Relaxed structures from a DFT study of AlH2(N(CH3)3) adsorbed on Ir(111)

They can include metastable forms and reference structures, such as a clean host or a free molecule. Learned potentials proposed many of the starting structures, and made any amorphous part.

A slab (AlC3H11Ir96N), relaxed in rev-vdW-DF2 with the first 64 atoms held:
112
Lattice="10.9144 0 0 -5.4572 9.4522 0 0 0 30" pbc="T T F"
Ir 1.364 0.788 6
Ir 4.093 0.788 6
Ir 6.822 0.788 6
Ir 9.55 0.788 6
Ir 0 3.151 6
Ir 2.729 3.151 6
Ir 5.457 3.151 6
Ir 8.186 3.151 6
Ir -1.364 5.514 6
Ir 1.364 5.514 6
Ir 4.093 5.514 6
Ir 6.822 5.514 6
Ir -2.729 7.877 6
Ir 0 7.877 6
Ir 2.729 7.877 6
Ir 5.457 7.877 6
Ir 0 0 8.228
Ir 2.729 0 8.228
Ir 5.457 0 8.228
Ir 8.186 0 8.228
Ir -1.364 2.363 8.228
Ir 1.364 2.363 8.228
Ir 4.093 2.363 8.228
Ir 6.822 2.363 8.228
Ir -2.729 4.726 8.228
Ir 0 4.726 8.228
Ir 2.729 4.726 8.228
Ir 5.457 4.726 8.228
Ir -4.093 7.089 8.228
Ir -1.364 7.089 8.228
Ir 1.364 7.089 8.228
Ir 4.093 7.089 8.228
Ir 0 1.575 10.456
Ir 2.729 1.575 10.456
Ir 5.457 1.575 10.456
Ir 8.186 1.575 10.456
Ir -1.364 3.938 10.456
Ir 1.364 3.938 10.456
Ir 4.093 3.938 10.456
Ir 6.822 3.938 10.456
Ir -2.729 6.301 10.456
Ir 0 6.301 10.456
Ir 2.729 6.301 10.456
Ir 5.457 6.301 10.456
Ir -4.093 8.665 10.456
Ir -1.364 8.665 10.456
Ir 1.364 8.665 10.456
Ir 4.093 8.665 10.456
Ir 1.364 0.788 12.684
Ir 4.093 0.788 12.684
Ir 6.822 0.788 12.684
Ir 9.55 0.788 12.684
Ir 0 3.151 12.684
Ir 2.729 3.151 12.684
Ir 5.457 3.151 12.684
Ir 8.186 3.151 12.684
Ir -1.364 5.514 12.684
Ir 1.364 5.514 12.684
Ir 4.093 5.514 12.684
Ir 6.822 5.514 12.684
Ir -2.729 7.877 12.684
Ir 0 7.877 12.684
Ir 2.729 7.877 12.684
Ir 5.457 7.877 12.684
Ir 5.465 0.009 14.9
Ir 8.192 0 14.905
Ir -1.361 2.364 14.896
Ir 1.372 2.361 14.893
Ir 4.114 2.365 14.895
Ir 6.825 2.379 14.918
Ir 0.002 4.723 14.903
Ir 2.74 4.734 14.89
Ir 5.459 4.723 14.933
Ir 8.171 4.72 14.916
Ir -1.368 7.081 14.901
Ir 1.378 7.084 14.904
Ir 4.109 7.074 14.919
Ir 6.817 7.067 14.921
Ir -5.449 9.445 14.893
Ir -2.724 9.449 14.902
Ir 5.462 1.546 17.083
Ir 8.218 1.54 17.079
Ir 0.019 1.569 17.079
Ir 2.737 1.559 17.082
Ir -1.31 3.936 17.081
Ir 1.365 3.928 17.078
Ir 4 3.879 17.111
Ir -2.677 6.315 17.08
Ir 0.015 6.301 17.082
Ir 2.711 6.302 17.085
Ir -4.061 8.687 17.077
Ir -1.344 8.66 17.083
Ir 1.373 8.66 17.084
Ir 4.095 8.687 17.076
Ir 6.936 3.878 17.216
Ir 5.47 6.399 17.215
H 7.191 3.783 18.838
H 5.52 6.651 18.842
Al 5.361 4.643 18.884
H 4.272 2.609 20.645
H 3.067 4.728 20.662
N 5.172 4.522 20.85
H 6.038 2.58 20.902
H 3.946 6.257 20.935
C 5.101 3.072 21.198
H 7.252 4.674 21.235
C 3.892 5.197 21.216
H 6.369 6.228 21.246
C 6.321 5.17 21.537
H 4.944 2.963 22.283
H 3.725 5.103 22.301
H 6.195 5.09 22.629

A slab (AlC3H11Ir96N), relaxed in rev-vdW-DF2 with the first 64 atoms held:
112
Lattice="10.9144 0 0 -5.4572 9.4522 0 0 0 30" pbc="T T F"
Ir 1.364 0.788 6
Ir 4.093 0.788 6
Ir 6.822 0.788 6
Ir 9.55 0.788 6
Ir 0 3.151 6
Ir 2.729 3.151 6
Ir 5.457 3.151 6
Ir 8.186 3.151 6
Ir -1.364 5.514 6
Ir 1.364 5.514 6
Ir 4.093 5.514 6
Ir 6.822 5.514 6
Ir -2.729 7.877 6
Ir 0 7.877 6
Ir 2.729 7.877 6
Ir 5.457 7.877 6
Ir 0 0 8.228
Ir 2.729 0 8.228
Ir 5.457 0 8.228
Ir 8.186 0 8.228
Ir -1.364 2.363 8.228
Ir 1.364 2.363 8.228
Ir 4.093 2.363 8.228
Ir 6.822 2.363 8.228
Ir -2.729 4.726 8.228
Ir 0 4.726 8.228
Ir 2.729 4.726 8.228
Ir 5.457 4.726 8.228
Ir -4.093 7.089 8.228
Ir -1.364 7.089 8.228
Ir 1.364 7.089 8.228
Ir 4.093 7.089 8.228
Ir 0 1.575 10.456
Ir 2.729 1.575 10.456
Ir 5.457 1.575 10.456
Ir 8.186 1.575 10.456
Ir -1.364 3.938 10.456
Ir 1.364 3.938 10.456
Ir 4.093 3.938 10.456
Ir 6.822 3.938 10.456
Ir -2.729 6.301 10.456
Ir 0 6.301 10.456
Ir 2.729 6.301 10.456
Ir 5.457 6.301 10.456
Ir -4.093 8.665 10.456
Ir -1.364 8.665 10.456
Ir 1.364 8.665 10.456
Ir 4.093 8.665 10.456
Ir 1.364 0.788 12.684
Ir 4.093 0.788 12.684
Ir 6.822 0.788 12.684
Ir 9.55 0.788 12.684
Ir 0 3.151 12.684
Ir 2.729 3.151 12.684
Ir 5.457 3.151 12.684
Ir 8.186 3.151 12.684
Ir -1.364 5.514 12.684
Ir 1.364 5.514 12.684
Ir 4.093 5.514 12.684
Ir 6.822 5.514 12.684
Ir -2.729 7.877 12.684
Ir 0 7.877 12.684
Ir 2.729 7.877 12.684
Ir 5.457 7.877 12.684
Ir 0.004 0.001 14.896
Ir 5.478 0.002 14.894
Ir 8.189 0.016 14.918
Ir 1.366 2.36 14.903
Ir 4.104 2.371 14.89
Ir 6.823 2.36 14.934
Ir 9.536 2.357 14.917
Ir -0.003 4.718 14.901
Ir 2.742 4.721 14.904
Ir 5.474 4.711 14.92
Ir 8.182 4.704 14.921
Ir -4.085 7.082 14.893
Ir -1.36 7.086 14.902
Ir 1.372 7.099 14.9
Ir 4.099 7.089 14.905
Ir -2.721 9.45 14.893
Ir 5.365 1.516 17.111
Ir 0.054 1.573 17.081
Ir 2.73 1.565 17.078
Ir 1.379 3.938 17.082
Ir 4.075 3.939 17.084
Ir -1.312 3.952 17.08
Ir -2.696 6.324 17.077
Ir 0.02 6.296 17.083
Ir 2.738 6.297 17.084
Ir 5.46 6.324 17.076
Ir -1.355 8.648 17.082
Ir 1.369 8.635 17.083
Ir 4.125 8.629 17.079
Ir -4.074 8.659 17.079
Ir 8.3 1.515 17.217
Ir 6.834 4.035 17.215
H 8.553 1.421 18.841
H 6.884 4.286 18.843
Al 6.725 2.28 18.885
H 5.652 0.235 20.648
H 4.418 2.335 20.647
N 6.524 2.16 20.85
H 7.417 0.23 20.916
H 5.273 3.878 20.92
C 6.472 0.711 21.203
C 5.233 2.818 21.205
H 7.694 3.884 21.249
H 8.6 2.343 21.25
C 7.659 2.827 21.544
H 6.309 0.604 22.288
H 5.06 2.726 22.289
H 7.526 2.749 22.635

A slab (AlC3H11Ir96N), relaxed in rev-vdW-DF2 with the first 64 atoms held:
112
Lattice="10.9144 0 0 -5.4572 9.4522 0 0 0 30" pbc="T T F"
Ir 1.364 0.788 6
Ir 4.093 0.788 6
Ir 6.822 0.788 6
Ir 9.55 0.788 6
Ir 0 3.151 6
Ir 2.729 3.151 6
Ir 5.457 3.151 6
Ir 8.186 3.151 6
Ir -1.364 5.514 6
Ir 1.364 5.514 6
Ir 4.093 5.514 6
Ir 6.822 5.514 6
Ir -2.729 7.877 6
Ir 0 7.877 6
Ir 2.729 7.877 6
Ir 5.457 7.877 6
Ir 0 0 8.228
Ir 2.729 0 8.228
Ir 5.457 0 8.228
Ir 8.186 0 8.228
Ir -1.364 2.363 8.228
Ir 1.364 2.363 8.228
Ir 4.093 2.363 8.228
Ir 6.822 2.363 8.228
Ir -2.729 4.726 8.228
Ir 0 4.726 8.228
Ir 2.729 4.726 8.228
Ir 5.457 4.726 8.228
Ir -4.093 7.089 8.228
Ir -1.364 7.089 8.228
Ir 1.364 7.089 8.228
Ir 4.093 7.089 8.228
Ir 0 1.575 10.456
Ir 2.729 1.575 10.456
Ir 5.457 1.575 10.456
Ir 8.186 1.575 10.456
Ir -1.364 3.938 10.456
Ir 1.364 3.938 10.456
Ir 4.093 3.938 10.456
Ir 6.822 3.938 10.456
Ir -2.729 6.301 10.456
Ir 0 6.301 10.456
Ir 2.729 6.301 10.456
Ir 5.457 6.301 10.456
Ir -4.093 8.665 10.456
Ir -1.364 8.665 10.456
Ir 1.364 8.665 10.456
Ir 4.093 8.665 10.456
Ir 1.364 0.788 12.684
Ir 4.093 0.788 12.684
Ir 6.822 0.788 12.684
Ir 9.55 0.788 12.684
Ir 0 3.151 12.684
Ir 2.729 3.151 12.684
Ir 5.457 3.151 12.684
Ir 8.186 3.151 12.684
Ir -1.364 5.514 12.684
Ir 1.364 5.514 12.684
Ir 4.093 5.514 12.684
Ir 6.822 5.514 12.684
Ir -2.729 7.877 12.684
Ir 0 7.877 12.684
Ir 2.729 7.877 12.684
Ir 5.457 7.877 12.684
Ir -1.357 2.361 14.902
Ir 1.372 2.353 14.899
Ir 4.094 2.353 14.899
Ir 6.822 2.362 14.901
Ir -2.722 4.717 14.867
Ir 0.001 4.733 14.899
Ir 2.733 4.728 14.896
Ir 5.468 4.736 14.901
Ir -4.074 7.1 14.928
Ir -1.37 7.099 14.926
Ir 1.358 7.089 14.904
Ir 4.109 7.089 14.903
Ir -5.446 9.447 14.905
Ir -2.726 9.437 14.937
Ir -0.005 9.443 14.905
Ir 2.731 9.45 14.906
Ir -0.006 1.604 17.077
Ir 2.739 1.626 17.081
Ir 5.482 1.596 17.074
Ir 8.193 1.58 17.081
Ir -1.355 3.929 17.076
Ir 1.378 3.94 17.079
Ir 4.106 3.941 17.082
Ir 6.836 3.934 17.077
Ir -2.711 6.216 17.111
Ir 0.038 6.275 17.093
Ir 2.742 6.297 17.084
Ir 5.443 6.28 17.09
Ir 1.401 8.664 17.079
Ir 4.078 8.662 17.077
Ir -4.158 8.715 17.235
Ir -1.282 8.704 17.227
Al -2.725 7.728 18.923
H -4.364 8.91 18.857
H -1.073 8.884 18.851
H -1.503 5.769 20.678
H 6.974 5.779 20.694
H -0.598 7.286 20.938
N -2.713 7.501 20.887
H 6.086 7.303 20.968
C -1.491 6.718 21.233
C 6.978 6.727 21.249
H -3.596 9.389 21.286
H -1.809 9.381 21.273
C -2.703 8.82 21.576
H -1.474 6.525 22.317
H 6.974 6.533 22.334
H -2.696 8.669 22.668
